Relaxed structures from a DFT study of these cases:
- C on Si's site with added H near the interface of SiO2 on the polar faces of 4H-SiC
- C on Si's site near the interface of SiO2 on the polar faces of 4H-SiC

They can include metastable forms and reference structures, such as a clean host or a free molecule. Learned potentials proposed many of the starting structures, and made any amorphous part.

A periodic cell (C92H9O63Si119, charge +1), relaxed in r2SCAN:
283
Lattice="11.0972 0 0 -0.4268 11.089 0 -0.8096 0.6209 25.9901" pbc="T T T"
C 4.058 4.636 0.49
C 4.927 1.637 0.635
C 3.169 7.625 0.614
C 7.958 1.041 0.721
C 1.883 2.382 0.748
C 0.969 5.3 0.713
C 6.157 6.863 0.684
C 8.274 9.026 0.689
C 2.314 10.56 0.744
C 10.848 0.111 0.751
C 10.011 3.05 0.773
C 7.032 3.889 0.762
C 9.181 6.065 0.801
C 0.179 8.288 0.788
C 5.301 9.817 0.767
Si 2.75 5.853 1.149
Si 3.623 2.9 1.217
Si 7.032 10.322 1.248
Si 6.593 2.175 1.33
Si 5.737 5.129 1.272
Si 7.852 7.32 1.332
Si 4.876 8.085 1.31
Si 1.892 8.818 1.322
Si 4.03 11.045 1.341
Si 1.456 0.661 1.362
Si 0.602 3.579 1.367
Si 8.736 4.316 1.373
Si -0.228 6.584 1.418
Si 9.98 9.499 1.36
Si 9.631 1.364 1.479
C 2.746 5.842 3.11
C 1.466 0.669 3.249
C 6.593 2.152 3.223
C 3.617 2.899 3.152
C 5.728 5.11 3.178
C 7.876 7.318 3.218
C 4.877 8.072 3.199
C 1.9 8.805 3.215
C 9.998 9.521 3.248
C 7.033 10.314 3.175
C 4.033 11.039 3.225
C 9.6 1.388 3.32
C 0.616 3.609 3.252
C 8.734 4.356 3.251
C -0.224 6.571 3.276
Si 6.17 0.43 3.841
Si 3.183 1.179 3.838
Si 5.308 3.386 3.824
Si 2.338 4.125 3.804
Si 7.436 5.594 3.834
Si 4.445 6.337 3.793
Si 1.494 7.071 3.831
Si 6.594 8.573 3.806
Si 3.602 9.31 3.834
Si 0.208 1.896 3.907
Si 8.297 2.633 3.876
Si 10.443 4.844 3.877
Si 9.581 7.804 3.871
Si 0.617 10.026 3.862
Si 8.725 10.752 3.882
C 6.17 0.419 5.743
C 5.312 3.381 5.735
C 2.341 4.124 5.727
C 7.44 5.597 5.734
C 4.45 6.338 5.7
C 1.49 7.073 5.737
C 6.594 8.568 5.709
C 3.603 9.308 5.731
C 3.183 1.173 5.75
C 0.199 1.898 5.789
C 8.295 2.633 5.763
C 10.44 4.851 5.763
C 9.584 7.808 5.762
C 0.62 10.03 5.765
C 8.725 10.756 5.772
Si 5.727 5.112 6.336
Si 7.863 7.329 6.339
Si 4.884 8.067 6.3
Si 1.48 0.67 6.391
Si 9.577 1.398 6.379
Si 6.586 2.141 6.368
Si 3.612 2.891 6.374
Si 0.636 3.63 6.373
Si 8.726 4.363 6.363
Si 2.761 5.843 6.357
Si -0.22 6.578 6.363
Si 1.907 8.799 6.364
Si 10.011 9.532 6.388
Si 7.015 10.279 6.372
Si 4.036 11.026 6.365
C 8.726 4.365 8.248
C 5.722 5.118 8.237
C -0.218 6.586 8.249
C 7.857 7.34 8.232
C 4.887 8.065 8.18
C 1.479 0.672 8.286
C 9.572 1.395 8.259
C 6.58 2.133 8.261
C 3.615 2.881 8.282
C 0.643 3.634 8.259
C 2.761 5.843 8.274
C 1.913 8.8 8.271
C 10.017 9.537 8.282
C 7.015 10.279 8.282
C 4.036 11.016 8.28
Si 6.99 3.868 8.838
Si 9.153 6.121 8.83
Si 6.149 6.848 8.816
Si 3.208 7.572 8.838
Si 5.306 9.764 8.847
Si 7.868 0.92 8.915
Si 4.886 1.646 8.936
Si 1.907 2.405 8.921
Si 10.034 3.114 8.852
Si 4.032 4.601 8.908
Si 1.05 5.355 8.908
Si 0.207 8.301 8.9
Si 8.305 9.051 8.898
Si 2.329 10.528 8.907
Si -0.665 11.272 8.905
C 10.039 3.111 10.717
C 6.958 3.896 10.696
C 9.115 6.152 10.687
C 7.843 0.898 10.832
C 1.904 2.415 10.829
C 4.033 4.585 10.819
C 1.074 5.383 10.822
C 5.992 7 10.782
C 3.429 7.632 10.81
C 0.252 8.295 10.796
C 8.322 9.055 10.797
C 5.256 9.541 10.819
C 2.32 10.535 10.799
C -0.669 11.283 10.798
C 4.889 1.597 10.87
C 4.894 8.053 10.932
Si 8.716 4.375 11.117
Si 1.465 0.687 11.415
Si 5.717 5.142 11.404
Si -0.263 6.58 11.409
Si 7.831 7.359 11.412
Si 1.971 8.82 11.433
Si 10.046 9.55 11.402
Si 9.575 1.424 11.462
Si 6.593 2.171 11.461
Si 3.599 2.872 11.506
Si 0.609 3.639 11.464
Si 2.825 5.858 11.46
Si 7.011 10.219 11.459
Si 4.008 10.927 11.493
H 4.949 8.201 12.691
C 8.732 4.353 12.84
C 1.478 0.683 13.268
C 5.804 5.113 13.289
C -0.286 6.543 13.307
C 7.877 7.293 13.319
C 1.909 8.798 13.313
C 10.024 9.564 13.265
C 9.583 1.46 13.437
C 6.618 2.184 13.386
C 0.566 3.636 13.415
C 2.8 5.876 13.363
C 7.012 10.267 13.357
C 4.02 10.966 13.418
C 3.584 2.922 13.462
Si 7.633 5.449 13.823
C 4.923 8.083 13.784
Si 8.353 2.888 13.896
Si 10.193 4.802 13.866
Si 1.426 7.076 13.909
Si 9.602 7.827 13.863
Si 0.621 10.051 13.891
Si 8.739 10.785 13.941
Si 6.166 0.436 13.984
Si 3.162 1.151 13.969
Si 0.23 1.881 14.007
Si 5.346 3.416 13.971
Si 2.249 4.202 14.048
Si 4.546 6.291 14.028
Si 6.689 8.545 14.112
Si 3.527 9.248 14.184
C 8.717 4.415 15.167
H 1.281 7.135 15.358
O 9.593 7.969 15.493
O 0.654 10.22 15.533
O 6.051 0.447 15.597
O 2.963 1.017 15.597
O 5.516 3.586 15.603
O 4.754 6.083 15.639
O 8.783 10.543 15.574
O 0.447 1.669 15.664
O 2.006 4.487 15.66
O 7.075 8.588 15.714
O 3.196 9.021 15.779
Si 1.537 0.54 16.24
Si 8.583 9.043 16.192
H 8.698 4.453 16.253
Si 5.172 4.831 16.584
H 10.412 1.792 17.11
Si 2.392 5.098 17.128
O 2.443 6.715 17.137
Si 6.215 0.773 17.165
Si 3.029 8.232 17.206
O 7.456 1.795 17.318
O 3.855 4.485 17.452
O 6.267 5.211 17.697
O 4.888 1.504 17.757
O 4.522 8.186 17.809
O 8.865 8.993 17.753
O 1.247 11.47 17.833
O 6.054 10.427 17.88
O 10.02 1.537 17.955
O 2.022 9.035 18.181
O 1.472 4.532 18.33
Si 8.611 2.163 18.393
O 8.73 3.786 18.522
Si 5.576 9.074 18.643
O 8.958 6.497 18.709
Si 8.419 8.008 18.961
O 6.804 8.09 19
Si 1.455 10.319 18.992
Si 4.546 2.213 19.183
O 2.977 2.57 19.32
Si 5.885 5.026 19.306
O 5.462 3.484 19.504
Si 8.713 5.089 19.492
Si 1.863 3.677 19.672
H 4.846 5.952 19.748
O 0.028 10.076 19.689
O 8.159 1.455 19.777
O 4.859 9.532 20.003
O 0.512 2.975 20.223
O 7.243 5.235 20.159
O 2.501 10.658 20.201
O 4.979 1.131 20.292
O 9.035 8.598 20.319
O 9.819 4.884 20.643
Si 4.058 10.743 20.69
O 2.414 4.656 20.872
Si 10.069 9.717 20.858
Si 8.647 1.186 21.291
Si -0.527 3.61 21.31
O 9.225 11.004 21.355
O 9.489 2.503 21.739
O 1.045 6.714 21.747
O -0.233 9.048 22.099
O 7.325 0.952 22.213
Si 1.641 5.261 22.17
O 4.514 10.654 22.242
O 0.403 4.232 22.507
Si 0.19 7.647 22.757
Si 5.613 11.524 23.073
O 9.96 6.803 23.195
O 2.531 5.527 23.498
O 5.21 1.568 23.838
O 8.826 4.463 24.09
O 1.137 7.914 24.051
O 4.099 3.704 24.21
O 9.767 2.035 24.31
O 5.083 5.989 24.301
O 3.936 8.182 24.257
O 6.679 8.247 24.265
O 2.387 10.118 24.323
O 8.709 10.374 24.324
O 6.162 10.659 24.311
O -0.004 11.235 24.322
O 2.609 1.59 24.359
Si 9.587 5.879 24.458
Si 3.677 5.182 24.59
Si 4.063 2.21 24.741
Si 5.322 7.514 24.803
Si 2.441 8.562 24.752
Si 7.317 9.67 24.824
Si 1.495 11.319 24.888
Si 9.631 11.626 24.873
Si 8.796 3.124 25.032
O 7.444 2.143 25.315
O -0.098 5.659 25.275
O 8.548 6.768 25.344
H 0.991 3.015 25.642
H 6.256 4.496 25.657
H -0.652 8.862 25.683
H 4.458 10.45 25.664

A periodic cell (C92H9O63Si119, charge +1), relaxed in r2SCAN:
283
Lattice="11.0972 0 0 -0.4268 11.089 0 -0.8096 0.6209 25.9901" pbc="T T T"
C 4.063 4.626 0.506
C 4.935 1.627 0.648
C 3.172 7.617 0.625
C 7.964 1.033 0.736
C 0.974 5.293 0.726
C 6.16 6.855 0.699
C 8.279 9.02 0.7
C 10.854 0.104 0.764
C 1.889 2.373 0.762
C 10.017 3.043 0.785
C 7.036 3.881 0.776
C 9.187 6.059 0.813
C 0.186 8.281 0.803
C 5.306 9.808 0.782
C 2.321 10.552 0.759
Si 3.629 2.89 1.232
Si 2.755 5.845 1.165
Si 6.598 2.167 1.344
Si 5.741 5.121 1.287
Si 7.857 7.313 1.345
Si 4.879 8.077 1.326
Si 1.898 8.81 1.338
Si 7.037 10.314 1.264
Si 1.462 0.652 1.378
Si 0.608 3.571 1.381
Si 8.741 4.309 1.386
Si -0.222 6.577 1.433
Si 9.986 9.491 1.373
Si 4.036 11.035 1.358
Si 9.637 1.357 1.492
C 2.751 5.834 3.125
C 6.597 2.143 3.238
C 3.622 2.889 3.169
C 5.732 5.101 3.192
C 7.879 7.31 3.232
C 4.88 8.063 3.215
C 1.907 8.797 3.232
C 7.038 10.304 3.19
C 4.038 11.028 3.242
C 1.472 0.66 3.266
C 9.605 1.381 3.332
C 0.621 3.601 3.265
C 8.738 4.348 3.264
C -0.218 6.564 3.292
C 10.004 9.512 3.261
Si 5.312 3.379 3.84
Si 2.342 4.118 3.821
Si 7.44 5.586 3.849
Si 4.449 6.328 3.811
Si 1.5 7.064 3.85
Si 6.597 8.562 3.824
Si 6.174 0.42 3.856
Si 3.189 1.169 3.858
Si 0.213 1.888 3.92
Si 8.301 2.625 3.887
Si 10.447 4.836 3.89
Si 9.583 7.796 3.886
Si 3.608 9.299 3.857
Si 0.623 10.017 3.88
Si 8.731 10.743 3.893
C 5.314 3.374 5.75
C 2.344 4.118 5.743
C 7.442 5.589 5.749
C 4.453 6.326 5.717
C 6.594 8.557 5.728
C 6.174 0.409 5.759
C 3.191 1.16 5.774
C 0.204 1.891 5.802
C 8.298 2.625 5.774
C 10.444 4.844 5.774
C 1.496 7.068 5.756
C 9.584 7.8 5.777
C 3.611 9.295 5.759
C 0.628 10.02 5.784
C 8.731 10.748 5.78
Si 4.887 8.046 6.333
Si 1.484 0.662 6.405
Si 9.58 1.39 6.386
Si 6.587 2.132 6.376
Si 3.615 2.885 6.388
Si 0.64 3.624 6.384
Si 8.728 4.356 6.371
Si 5.73 5.105 6.361
Si 2.765 5.839 6.384
Si -0.216 6.573 6.373
Si 7.862 7.319 6.364
Si 1.916 8.79 6.396
Si 10.015 9.523 6.399
Si 7.023 10.268 6.381
Si 4.047 11.01 6.394
C 4.891 8.031 8.213
C 1.481 0.669 8.305
C 9.573 1.389 8.267
C 6.578 2.125 8.269
C 3.613 2.876 8.297
C 0.642 3.631 8.27
C 8.728 4.357 8.254
C 5.724 5.11 8.257
C 2.764 5.845 8.297
C -0.215 6.583 8.255
C 7.853 7.328 8.253
C 1.924 8.793 8.307
C 10.02 9.531 8.292
C 7.029 10.268 8.284
C 4.06 10.99 8.328
Si 6.991 3.861 8.841
Si 9.157 6.114 8.831
Si 7.866 0.914 8.913
Si 4.884 1.642 8.937
Si 1.904 2.405 8.931
Si 10.033 3.109 8.856
Si 4.031 4.603 8.923
Si 1.053 5.354 8.917
Si 6.144 6.835 8.904
Si 3.229 7.567 8.933
Si 0.208 8.298 8.908
Si 8.309 9.038 8.905
Si 5.349 9.698 8.858
Si 2.333 10.528 8.921
Si -0.668 11.265 8.913
C 10.034 3.104 10.723
C 6.968 3.878 10.696
C 9.13 6.139 10.683
C 7.829 0.912 10.829
C 1.89 2.427 10.845
C 4.026 4.615 10.834
C 1.057 5.379 10.83
C 6.037 6.927 10.845
C 0.227 8.302 10.801
C 8.294 9.052 10.805
C 5.346 9.432 10.818
H 4.33 9.871 10.758
C 2.3 10.559 10.829
C -0.692 11.283 10.811
C 4.874 1.673 10.883
C 3.387 7.621 10.879
Si 8.719 4.371 11.117
Si 1.42 0.709 11.436
Si 5.743 5.124 11.403
Si -0.272 6.579 11.412
Si 7.835 7.319 11.399
C 4.933 7.987 11.427
Si 1.944 8.802 11.443
Si 10.021 9.546 11.415
Si 9.559 1.43 11.468
Si 6.601 2.193 11.476
Si 3.566 2.941 11.529
Si 0.59 3.648 11.473
Si 2.789 5.88 11.472
Si 7.004 10.258 11.458
Si 3.823 11.217 11.635
C 8.726 4.35 12.841
C 4.911 8.048 13.182
C 1.458 0.698 13.291
C 5.804 5.087 13.268
C -0.3 6.549 13.313
C 7.889 7.279 13.28
C 1.865 8.814 13.301
C 10.006 9.569 13.283
C 6.995 10.29 13.324
C 9.56 1.462 13.445
C 6.605 2.195 13.403
C 0.547 3.643 13.426
C 2.769 5.876 13.372
C 3.999 11.01 13.445
C 3.564 2.943 13.489
Si 7.621 5.451 13.809
Si 8.342 2.898 13.908
Si 10.178 4.811 13.873
Si 4.548 6.322 13.877
Si 1.405 7.089 13.911
Si 9.576 7.825 13.863
Si 6.635 8.524 13.911
Si 0.605 10.06 13.911
Si 8.71 10.784 13.944
Si 6.172 0.45 13.987
Si 3.123 1.19 14.024
Si 0.198 1.893 14.016
Si 5.335 3.439 13.986
Si 3.562 9.194 13.969
Si 2.223 4.222 14.068
C 8.7 4.428 15.168
H 1.24 7.183 15.354
O 4.815 6.242 15.509
O 9.48 7.948 15.489
O 6.046 0.437 15.593
O 2.929 1.058 15.641
O 5.5 3.682 15.607
O 6.917 8.564 15.554
O 3.418 8.899 15.586
O 0.67 10.227 15.554
O 8.679 10.515 15.568
O 0.399 1.673 15.672
O 1.961 4.514 15.676
Si 8.409 9.001 16.131
Si 1.496 0.565 16.261
H 8.676 4.471 16.254
Si 5.185 4.998 16.51
H 10.384 1.785 17.13
Si 2.382 5.181 17.108
O 2.424 6.797 17.075
Si 3.11 8.271 17.082
Si 6.217 0.741 17.163
O 7.431 1.791 17.316
O 3.876 4.647 17.386
O 6.272 5.354 17.643
O 8.68 8.951 17.695
O 4.868 1.425 17.754
O 4.557 8.179 17.776
O 1.606 0.45 17.855
O 6.096 10.394 17.86
O 9.988 1.521 17.97
O 2.139 9.185 17.999
O 1.5 4.629 18.341
Si 8.581 2.159 18.396
O 8.709 3.781 18.509
Si 5.575 9.07 18.65
O 8.938 6.483 18.694
Si 8.367 7.981 18.949
Si 1.482 10.34 18.938
Si 4.55 2.228 19.135
O 6.756 8.06 19.089
O 2.992 2.636 19.245
Si 5.878 5.06 19.237
O 5.5 3.494 19.341
Si 8.694 5.08 19.484
O 0.075 9.972 19.63
Si 1.883 3.728 19.654
H 4.815 5.931 19.726
O 8.127 1.462 19.784
O 4.828 9.583 19.967
O 7.217 5.236 20.13
O 0.528 3.015 20.183
O 2.494 10.69 20.171
O 4.949 1.198 20.307
O 9.045 8.587 20.267
O 9.792 4.87 20.642
Si 4.047 10.793 20.677
Si -1.002 9.687 20.805
O 2.442 4.659 20.885
Si 8.668 1.166 21.276
Si -0.517 3.607 21.29
O 9.262 10.992 21.279
O 9.528 2.473 21.72
O 1.055 6.705 21.753
O -0.234 9.03 22.072
O 7.36 0.923 22.22
Si 1.652 5.255 22.179
O 4.52 10.678 22.222
O 0.409 4.223 22.492
Si 0.194 7.642 22.756
Si 5.628 11.521 23.073
O 9.968 6.796 23.203
O 2.529 5.515 23.516
O 5.229 1.568 23.842
O 1.14 7.921 24.049
O 8.836 4.457 24.102
O 4.105 3.696 24.224
O 9.773 2.029 24.318
O 5.084 5.981 24.315
O 3.94 8.174 24.268
O 6.684 8.236 24.28
O 2.397 10.113 24.338
O 8.711 10.372 24.332
O 6.159 10.642 24.308
O 0.003 11.228 24.335
O 2.623 1.579 24.37
Si 9.595 5.874 24.47
Si 3.679 5.172 24.607
Si 4.077 2.2 24.751
Si 5.325 7.506 24.818
Si 2.445 8.556 24.763
Si 7.32 9.663 24.833
Si 1.503 11.313 24.903
Si 9.636 11.621 24.885
Si 8.804 3.118 25.044
O 7.453 2.133 25.328
O -0.089 5.656 25.287
O 8.557 6.762 25.357
H 0.998 3.005 25.657
H 6.259 4.488 25.671
H -0.644 8.853 25.698
H 4.464 10.441 25.679

A periodic cell (C92H9O63Si119, charge +2, net moment 1 μB), relaxed in r2SCAN:
283
Lattice="11.0972 0 0 -0.4268 11.089 0 -0.8096 0.6209 25.9901" pbc="T T T"
C 4.055 4.634 0.485
C 4.927 1.636 0.63
C 3.173 7.626 0.605
C 10.852 0.109 0.743
C 7.963 1.04 0.706
C 1.884 2.383 0.741
C 0.96 5.288 0.69
C 6.165 6.859 0.677
C 8.281 9.025 0.681
C 2.318 10.562 0.736
C 10.01 3.043 0.762
C 7.028 3.884 0.753
C 9.193 6.051 0.772
C 0.188 8.288 0.779
C 5.303 9.816 0.758
Si 3.622 2.901 1.217
Si 2.756 5.864 1.151
Si 7.029 10.324 1.244
Si 6.586 2.172 1.328
Si 5.734 5.13 1.271
Si 7.849 7.334 1.335
Si 4.878 8.088 1.308
Si 1.9 8.825 1.321
Si 4.03 11.046 1.339
Si 1.457 0.661 1.36
Si 0.594 3.57 1.37
Si 8.732 4.305 1.37
Si -0.223 6.604 1.426
Si 9.981 9.504 1.36
Si 9.631 1.36 1.478
C 3.619 2.897 3.148
C 2.745 5.84 3.103
C 1.469 0.668 3.244
C 6.596 2.147 3.217
C 0.617 3.607 3.247
C 8.735 4.354 3.243
C 5.729 5.106 3.172
C 7.883 7.313 3.211
C 4.88 8.069 3.193
C 1.904 8.804 3.21
C 10.003 9.519 3.243
C 7.038 10.311 3.167
C 4.036 11.036 3.22
C 9.603 1.386 3.314
C -0.222 6.569 3.269
Si 6.17 0.428 3.843
Si 3.184 1.178 3.84
Si 5.308 3.384 3.826
Si 2.339 4.123 3.806
Si 7.436 5.591 3.837
Si 4.447 6.336 3.795
Si 1.5 7.075 3.836
Si 6.594 8.574 3.808
Si 3.605 9.31 3.837
Si 0.209 1.894 3.909
Si 8.297 2.63 3.877
Si 10.442 4.841 3.879
Si 9.582 7.808 3.877
Si 0.62 10.028 3.865
Si 8.727 10.751 3.884
C 6.173 0.416 5.74
C 3.186 1.17 5.747
C 5.314 3.378 5.73
C 2.343 4.122 5.722
C 7.442 5.595 5.73
C 4.452 6.336 5.696
C 1.492 7.072 5.733
C 6.597 8.566 5.704
C 3.606 9.305 5.728
C 0.201 1.897 5.785
C 8.298 2.632 5.759
C 10.442 4.849 5.758
C 9.586 7.806 5.76
C 0.623 10.029 5.762
C 8.728 10.754 5.768
Si 5.73 5.108 6.34
Si 7.866 7.326 6.344
Si 4.886 8.064 6.304
Si 1.483 0.668 6.395
Si 9.58 1.396 6.382
Si 6.589 2.138 6.372
Si 3.615 2.888 6.377
Si 0.639 3.628 6.376
Si 8.728 4.36 6.366
Si 2.763 5.84 6.361
Si -0.217 6.575 6.367
Si 1.91 8.797 6.368
Si 10.015 9.531 6.393
Si 7.019 10.276 6.376
Si 4.039 11.023 6.369
C 8.728 4.363 8.245
C 5.724 5.116 8.234
C -0.216 6.584 8.247
C 7.86 7.338 8.23
C 4.889 8.063 8.178
C 1.482 0.671 8.284
C 9.575 1.393 8.257
C 6.582 2.131 8.259
C 3.617 2.88 8.279
C 0.645 3.633 8.257
C 2.763 5.842 8.271
C 1.915 8.798 8.269
C 10.019 9.534 8.28
C 7.017 10.277 8.279
C 4.038 11.014 8.277
Si 6.992 3.866 8.841
Si 9.156 6.118 8.833
Si 6.152 6.845 8.82
Si 3.211 7.57 8.842
Si 7.87 0.918 8.919
Si 4.889 1.643 8.94
Si 1.91 2.402 8.924
Si 10.037 3.112 8.855
Si 4.035 4.599 8.911
Si 1.054 5.353 8.912
Si 0.21 8.299 8.904
Si 8.307 9.049 8.901
Si 5.309 9.761 8.852
Si 2.332 10.526 8.91
Si -0.662 11.27 8.909
C 10.041 3.109 10.716
C 6.96 3.893 10.694
C 9.117 6.15 10.686
C 7.845 0.895 10.831
C 1.906 2.414 10.827
C 4.036 4.583 10.818
C 1.077 5.381 10.821
C 5.995 6.998 10.78
C 3.431 7.63 10.808
C 0.254 8.293 10.795
C 8.324 9.053 10.796
C 5.258 9.54 10.817
C 2.322 10.533 10.797
C -0.667 11.281 10.797
C 4.891 1.595 10.869
C 4.896 8.051 10.932
Si 8.717 4.373 11.119
Si 1.467 0.685 11.417
Si 5.719 5.14 11.407
Si -0.261 6.578 11.412
Si 7.833 7.357 11.416
Si 1.972 8.818 11.436
Si 10.048 9.549 11.405
Si 9.577 1.422 11.466
Si 6.595 2.169 11.464
Si 3.602 2.871 11.509
Si 0.611 3.637 11.467
Si 2.827 5.856 11.464
Si 7.013 10.217 11.462
Si 4.009 10.926 11.496
H 4.951 8.197 12.688
C 8.735 4.35 12.841
C 1.48 0.681 13.266
C 5.807 5.111 13.289
C -0.284 6.541 13.307
C 7.88 7.291 13.319
C 1.911 8.796 13.312
C 10.026 9.562 13.264
C 9.585 1.458 13.435
C 6.62 2.182 13.385
C 0.568 3.634 13.413
C 2.802 5.874 13.363
C 7.014 10.265 13.356
C 4.022 10.964 13.417
C 3.586 2.92 13.461
Si 7.635 5.447 13.826
C 4.925 8.08 13.782
Si 8.355 2.886 13.899
Si 10.195 4.8 13.869
Si 1.428 7.074 13.911
Si 9.604 7.825 13.866
Si 0.623 10.05 13.893
Si 8.741 10.783 13.943
Si 6.167 0.433 13.986
Si 3.165 1.149 13.969
Si 0.232 1.879 14.008
Si 5.348 3.414 13.973
Si 4.548 6.289 14.03
Si 2.251 4.2 14.05
Si 6.691 8.543 14.114
Si 3.529 9.246 14.185
C 8.719 4.413 15.167
H 1.282 7.134 15.36
O 9.595 7.968 15.494
O 0.656 10.22 15.533
O 6.05 0.443 15.597
O 2.965 1.016 15.596
O 5.518 3.584 15.603
O 4.756 6.08 15.639
O 8.784 10.543 15.573
O 0.449 1.668 15.662
O 2.005 4.485 15.66
O 7.078 8.588 15.714
O 3.196 9.017 15.777
Si 1.54 0.54 16.24
Si 8.585 9.043 16.195
H 8.7 4.45 16.254
Si 5.172 4.827 16.586
H 10.417 1.79 17.115
Si 2.392 5.095 17.129
O 2.444 6.712 17.136
Si 6.217 0.772 17.166
Si 3.03 8.229 17.207
O 7.462 1.791 17.31
O 3.855 4.48 17.451
O 6.266 5.206 17.7
O 4.894 1.51 17.757
O 4.523 8.184 17.807
O 8.866 8.996 17.755
O 1.25 11.472 17.832
O 6.053 10.427 17.883
O 10.024 1.539 17.962
O 2.022 9.034 18.179
O 1.473 4.529 18.332
Si 8.612 2.165 18.388
O 8.73 3.788 18.517
Si 5.577 9.072 18.642
O 8.96 6.498 18.706
Si 8.418 8.008 18.96
O 6.805 8.088 19.001
Si 1.456 10.318 18.987
Si 4.549 2.213 19.184
O 2.978 2.564 19.323
Si 5.885 5.027 19.309
O 5.459 3.486 19.515
Si 8.712 5.09 19.486
Si 1.865 3.671 19.67
O 0.026 10.078 19.683
O 8.155 1.462 19.775
H 4.848 5.955 19.75
O 4.858 9.526 20.004
O 0.514 2.971 20.229
O 7.245 5.235 20.16
O 2.497 10.655 20.201
O 4.98 1.127 20.292
O 9.035 8.597 20.321
O 9.819 4.885 20.639
Si 4.055 10.739 20.682
Si 10.066 9.723 20.847
O 2.414 4.649 20.875
Si 8.646 1.19 21.283
Si -0.53 3.61 21.303
O 9.223 11.007 21.354
O 9.486 2.506 21.744
O 1.051 6.718 21.743
O -0.232 9.059 22.095
O 7.328 0.953 22.216
Si 1.637 5.26 22.162
O 4.507 10.652 22.239
O 0.391 4.241 22.51
Si 0.195 7.658 22.739
Si 5.611 11.518 23.059
O 9.96 6.811 23.182
O 2.52 5.524 23.501
O 5.216 1.557 23.847
O 1.136 7.92 24.044
O 8.82 4.463 24.087
O 4.109 3.703 24.208
O 9.767 2.03 24.306
O 5.085 5.986 24.298
O 3.943 8.184 24.253
O 6.697 8.231 24.269
O 2.398 10.122 24.32
O 8.715 10.367 24.32
O 6.16 10.645 24.299
O 0 11.229 24.316
O 2.607 1.597 24.356
Si 9.585 5.876 24.425
Si 3.676 5.18 24.576
Si 4.065 2.208 24.73
Si 2.445 8.563 24.736
Si 5.326 7.511 24.791
Si 7.32 9.667 24.809
Si 1.5 11.321 24.876
Si 9.635 11.62 24.86
Si 8.795 3.117 25.02
O 7.442 2.137 25.311
O -0.109 5.696 25.277
O 8.566 6.768 25.347
H 0.991 3.017 25.635
H 6.252 4.488 25.648
H -0.644 8.859 25.674
H 4.462 10.449 25.655
